Relaxed point defects in Cu6RhLa7O21 (P-1)

Each is one defect in a periodic cell, named by the atoms that it adds and removes. Nearby atoms may have rearranged, and its site needn't be the most stable one. Unless it was free, the lattice is the bulk crystal's, which may come from another functional.

One Cu vacancy (Cu23La28O84Rh4, net moment 9 μB), relaxed in r2SCAN:
139
Lattice="3.4667 -7.2962 -9.1371 -7.8009 -9.3785 -0.0048 -23.409 -16.6713 -9.1505" pbc="T T T"
La -24.665 -28.1 -16.61
O -20.84 -23.472 -16.522
O -22.39 -26.589 -16.12
La -18.521 -22.167 -16.078
La -20.066 -25.561 -15.483
O -16.072 -21.208 -15.262
Cu -21.626 -22.677 -15.023
O -26.149 -28.939 -14.827
O -17.499 -24.053 -14.822
La -13.686 -19.739 -14.712
O -22.664 -24.337 -14.611
Cu -23.165 -26.214 -14.375
La -15.212 -23.148 -14.063
O -15.831 -18.744 -14.137
O -20.154 -23.431 -13.946
O -11.323 -18.874 -13.891
Cu -16.917 -20.323 -13.722
O -21.391 -26.603 -13.606
O -22.448 -21.799 -13.515
La -26.394 -26.834 -13.326
O -18.004 -21.886 -13.302
Cu -18.453 -23.801 -13.079
O -11.126 -16.306 -12.779
La -20.127 -20.873 -12.715
O -23.99 -25.984 -12.563
O -15.481 -21.041 -12.587
O -26.161 -24.15 -12.367
Cu -12.198 -17.938 -12.42
O -8.879 -14.683 -12.28
La -21.562 -24.395 -12.16
O -17.729 -19.435 -12.151
O -22.777 -19.576 -11.999
O -13.241 -19.558 -11.999
Cu -23.281 -21.452 -11.773
Cu -13.737 -21.435 -11.77
O -23.651 -23.401 -11.589
O -6.32 -13.997 -11.614
O -19.305 -23.41 -11.355
La -15.352 -18.555 -11.412
O -20.301 -18.701 -11.285
O -10.794 -18.649 -11.248
Rh -24.846 -24.936 -11.121
Rh -7.515 -15.54 -11.129
O -21.553 -21.792 -10.922
O -13.104 -17.044 -10.921
O -4.208 -12.424 -10.923
La -16.941 -21.917 -10.796
O -18.264 -17.091 -10.657
O -8.663 -17.113 -10.618
Cu -9.042 -19.054 -10.429
Cu -18.579 -19.05 -10.433
O -19.053 -20.955 -10.205
La -10.759 -16.069 -10.168
O -1.725 -11.565 -10.226
La -28.224 -25.501 -10.079
O -6.085 -16.209 -10.063
O -24.113 -21.067 -10.045
O -6.755 -11.7 -10.022
O -15.697 -16.354 -9.894
Cu -20.145 -22.535 -9.81
Cu -2.758 -13.143 -9.795
O -25.624 -23.863 -9.653
O -16.832 -19.419 -9.608
O -8.256 -14.519 -9.628
O 0.498 -10.068 -9.643
La -12.229 -19.658 -9.479
La -21.862 -19.568 -9.484
O -3.726 -14.709 -9.452
O -13.407 -14.775 -9.419
Cu -13.872 -16.673 -9.146
O -14.336 -18.571 -8.873
O -24.018 -18.637 -8.841
La -5.881 -13.778 -8.808
La -15.514 -13.688 -8.814
O -19.488 -18.827 -8.664
O -10.911 -13.927 -8.684
O -28.241 -23.278 -8.65
O -2.119 -9.483 -8.639
Cu -24.986 -20.203 -8.498
Cu -7.599 -10.811 -8.483
O -12.047 -16.992 -8.398
O -20.989 -21.646 -8.27
O -21.658 -17.137 -8.23
O -3.631 -12.279 -8.248
La 0.48 -7.845 -8.213
O -26.019 -21.781 -8.066
La -16.984 -17.277 -8.124
O -8.691 -12.391 -8.087
Cu -18.701 -14.292 -7.864
Cu -9.165 -14.296 -7.859
O -19.08 -16.233 -7.675
O -9.479 -16.255 -7.636
La -10.802 -11.429 -7.496
O -23.535 -20.922 -7.37
O -14.639 -16.302 -7.371
O -6.19 -11.554 -7.37
Rh -20.228 -17.805 -7.164
Rh -2.897 -8.41 -7.171
O -16.949 -14.697 -7.045
O -7.442 -14.645 -7.007
La -12.391 -14.791 -6.88
O -8.439 -9.936 -6.938
O -21.423 -19.349 -6.679
O -4.093 -9.945 -6.704
Cu -14.006 -11.91 -6.523
Cu -4.463 -11.894 -6.519
O -14.503 -13.788 -6.294
O -4.966 -13.77 -6.293
O -10.014 -13.911 -6.141
La -6.181 -8.951 -6.132
O -18.865 -18.663 -6.012
Cu -15.545 -15.408 -5.873
O -1.583 -9.196 -5.925
O -12.262 -12.305 -5.706
O -3.753 -7.362 -5.729
La -7.617 -12.473 -5.577
O -16.618 -17.04 -5.513
Cu -9.291 -9.545 -5.213
O -9.739 -11.46 -4.991
La -1.35 -6.512 -4.967
O -5.295 -11.547 -4.777
O -6.352 -6.743 -4.686
Cu -10.826 -13.023 -4.57
O -16.42 -14.472 -4.401
O -7.59 -9.915 -4.346
O -11.913 -14.602 -4.155
La -12.532 -10.198 -4.229
Cu -4.578 -7.132 -3.918
O -5.08 -9.009 -3.682
La -14.058 -13.607 -3.58
O -10.244 -9.293 -3.47
O -1.595 -4.407 -3.466
Cu -6.118 -10.669 -3.27
O -11.671 -12.138 -3.03
La -7.677 -7.785 -2.809
La -9.222 -11.179 -2.214
O -5.353 -6.757 -2.173
O -6.903 -9.874 -1.77
La -3.079 -5.246 -1.682
